Relaxed structures from a DFT study of these cases:
- the sublimation W4Cl16S4(s) → W4Cl16S4(g); molecular crystal, 2 formula units per primitive cell
- the sublimation 1/4 W4Cl16S4(s) → WCl4S(g); molecular crystal, 2 formula units per primitive cell
- gaseous W4Cl16S4 in the saturated vapor over solid W4Cl16S4; molecular crystal, 2 formula units per primitive cell
- gaseous WCl4S in the saturated vapor over solid W4Cl16S4; molecular crystal, 2 formula units per primitive cell
- gaseous WCl4S, the monomer of W4Cl16S4; 2 formula units per primitive cell

They can include metastable forms, forms that only their symmetry keeps from distorting, and reference structures, such as a clean host or a free molecule. Many lattices were held, and may come from another functional.

The crystal (W4Cl16S4), relaxed in rev-vdW-DF2 with the lattice free:
{"group": "P2_1/c", "cell": {"a": 8.865, "b": 12.401, "c": 12.098, "beta": 112.16}, "sites": [["Cl", "4e", 0.0918, 0.5239, 0.1474], ["Cl", "4e", 0.1096, 0.0449, 0.1445], ["Cl", "4e", 0.1813, 0.1929, 0.5431], ["Cl", "4e", 0.1915, 0.7298, 0.5535], ["Cl", "4e", 0.2866, 0.5501, 0.9518], ["Cl", "4e", 0.2876, 0.0525, 0.9605], ["Cl", "4e", 0.3899, 0.1912, 0.3261], ["Cl", "4e", 0.4306, 0.697, 0.3586], ["S", "4e", 0.0021, 0.7156, 0.7569], ["S", "4e", 0.4998, 0.0506, 0.7591], ["W", "4e", 0.0498, 0.6403, 0.9218], ["W", "4e", 0.3696, 0.0886, 0.1616]]}

A free molecule (16 Cl, 4 S and 4 W atoms), relaxed in rev-vdW-DF2:
24
pbc="F F F"
S -5.055 3.936 -5.171
S 5.055 -3.936 5.171
S -3.979 -0.199 -0.665
S 3.979 0.199 0.665
Cl -4.14 0.818 -3.99
Cl -1.849 2.685 -5.135
Cl -4.89 3.026 -1.855
Cl -2.569 4.875 -2.955
Cl 4.14 -0.818 3.99
Cl 1.849 -2.685 5.135
Cl 2.569 -4.875 2.955
Cl 4.89 -3.026 1.855
Cl -1.928 -0.61 2.042
Cl -2.562 2.396 1.072
Cl 1.928 0.61 -2.042
Cl 2.562 -2.396 -1.072
Cl -1.401 1.68 -1.813
Cl 1.401 -1.68 1.813
Cl -0.723 -1.276 -0.857
Cl 0.723 1.276 0.857
W -3.694 3.073 -3.823
W 3.694 -3.073 3.823
W -2.094 0.429 0.01
W 2.094 -0.429 -0.01

A free molecule (4 Cl, 1 S and 1 W atoms), relaxed in rev-vdW-DF2:
6
pbc="F F F"
S 0.373 -2.096 0.074
Cl -1.664 0.307 1.54
Cl 1.431 0.859 1.564
Cl -1.621 0.203 -1.602
Cl 1.474 0.755 -1.578
W 0.005 -0.029 0.001
